Relaxed structures: Im-3m Cs(110) on P63/mmc Cr2AlC(10-10)

4 cells of Cs(110) on 3 of Cr2AlC(10-10), with [1-10] along [1-210]; the film is strained by +2.3% and −2.8% in the plane and +1.0% along its normal. The learned potential PET-MAD placed the film on the substrate, for up to three pairs of terminations. DFT then relaxed up to 6 Å on each side of the interface, with the rest of the substrate held and the rest of the film rigid, and the same atoms of each slab alone.

The interface (Al30C30Cr60Cs12), relaxed in r2SCAN+rVV10:
132
Lattice="8.4727 0 0 0 12.6033 0 0 0 38.4" pbc="T T F"
Al 0.001 9.453 7.549
Al 2.826 9.453 7.549
Al 5.65 9.453 7.549
Cr 1.414 7.415 8.439
Cr 4.238 7.415 8.439
Cr 7.062 7.415 8.439
Cr 1.412 11.487 8.442
Cr 4.237 11.487 8.442
Cr 7.061 11.487 8.442
C -0.001 0.086 8.889
C 2.824 0.086 8.889
C 5.648 0.086 8.889
C 0.002 6.215 8.886
C 2.826 6.215 8.886
C 5.65 6.215 8.886
Cr 1.413 1.02 9.837
Cr 4.237 1.02 9.837
Cr 7.062 1.02 9.837
Cr 1.414 5.283 9.838
Cr 4.238 5.283 9.838
Cr 7.063 5.283 9.838
Al 1.413 9.451 9.904
Al 4.237 9.451 9.904
Al 7.062 9.451 9.904
Al 0 3.152 10.501
Al 2.824 3.152 10.501
Al 5.648 3.152 10.501
Cr 0.001 7.343 10.626
Cr 2.825 7.343 10.626
Cr 5.649 7.343 10.626
Cr 0.004 11.563 10.627
Cr 2.828 11.563 10.627
Cr 5.652 11.563 10.627
C 1.414 0.038 11.441
C 4.238 0.038 11.441
C 7.062 0.038 11.441
C 1.413 6.263 11.442
C 4.237 6.263 11.442
C 7.061 6.263 11.442
Cr 0.001 1.098 12.264
Cr 2.825 1.098 12.264
Cr 5.649 1.098 12.264
Cr 0.002 5.206 12.263
Cr 2.826 5.206 12.263
Cr 5.65 5.206 12.263
Al 0 9.45 12.277
Al 2.824 9.45 12.277
Al 5.648 9.45 12.277
Al 1.412 3.148 13.04
Al 4.236 3.148 13.04
Al 7.061 3.148 13.04
Cr 1.413 7.364 13.063
Cr 4.238 7.364 13.063
Cr 7.062 7.364 13.063
Cr 1.415 11.543 13.06
Cr 4.239 11.543 13.06
Cr 7.063 11.543 13.06
C 0 0 13.861
C 2.824 0 13.861
C 5.648 0 13.861
C 0 6.302 13.861
C 2.824 6.302 13.861
C 5.648 6.302 13.861
Cr 1.412 1.061 14.678
Cr 4.236 1.062 14.676
Cr 7.061 1.061 14.679
Cr 1.412 5.238 14.674
Cr 4.237 5.241 14.678
Cr 7.06 5.241 14.678
Al 1.414 9.452 14.736
Al 4.234 9.454 14.734
Al 7.061 9.453 14.731
Al 8.47 3.15 15.46
Al 2.825 3.151 15.457
Al 5.65 3.152 15.464
Cr 2.828 7.387 15.477
Cr 5.647 7.386 15.477
Cr 8.471 7.384 15.476
Cr 0.003 11.52 15.478
Cr 2.822 11.519 15.478
Cr 5.65 11.522 15.478
C 1.414 6.322 16.302
C 4.238 6.332 16.315
C 7.057 6.333 16.314
C 1.411 12.575 16.316
C 4.235 12.579 16.308
C 7.064 12.572 16.316
Cr 0.002 1.062 17.093
Cr 2.819 1.066 17.087
Cr 5.653 1.06 17.094
Cr 2.833 5.237 17.085
Cr 5.646 5.243 17.094
Cr 8.466 5.24 17.088
Al 0.004 9.452 17.285
Al 2.822 9.453 17.322
Al 5.645 9.453 17.27
Al 4.237 3.141 17.835
Al 1.411 3.168 17.828
Al 7.062 3.153 17.851
Cr 1.42 7.282 17.906
Cr 4.231 7.296 17.944
Cr 7.056 7.3 17.939
Cr 1.415 11.614 17.941
Cr 4.225 11.618 17.919
Cr 7.07 11.606 17.939
C 0 6.337 18.876
C 2.82 6.35 18.904
C 5.646 6.362 18.907
C 0.003 12.552 18.902
C 2.824 12.563 18.9
C 5.649 12.559 18.882
Cr 1.409 1.175 19.33
Cr 4.234 5.149 19.34
Cr 4.24 1.138 19.363
Cr 7.061 1.13 19.365
Cr 1.412 5.158 19.362
Cr 7.057 5.175 19.37
Al 5.658 3.126 20.296
Al 2.83 3.155 20.285
Al 8.459 3.174 20.309
Cs 0.746 8.592 20.937
Cs 5.24 10.191 20.923
Cs 1.365 0.017 22.2
Cs 4.531 6.061 22.44
Cs 4.191 2.23 26.311
Cs 8.428 5.381 26.311
Cs 4.191 8.532 26.311
Cs 8.428 11.683 26.311
Cs 8.429 2.229 30.702
Cs 4.193 5.38 30.702
Cs 8.429 8.531 30.702
Cs 4.193 11.681 30.702

The strained slab of Im-3m Cs(110) alone (Cs12), relaxed in r2SCAN+rVV10:
12
Lattice="8.4727 0 0 0 12.6033 0 0 0 22.4" pbc="T T F"
Cs 8.471 2.196 6.805
Cs 4.234 5.346 6.805
Cs 8.471 8.497 6.805
Cs 4.234 11.648 6.805
Cs 4.234 2.196 11.203
Cs 8.471 5.346 11.203
Cs 4.234 8.497 11.203
Cs 8.471 11.648 11.203
Cs 8.472 2.194 15.595
Cs 4.236 5.345 15.595
Cs 8.472 8.496 15.595
Cs 4.236 11.647 15.595
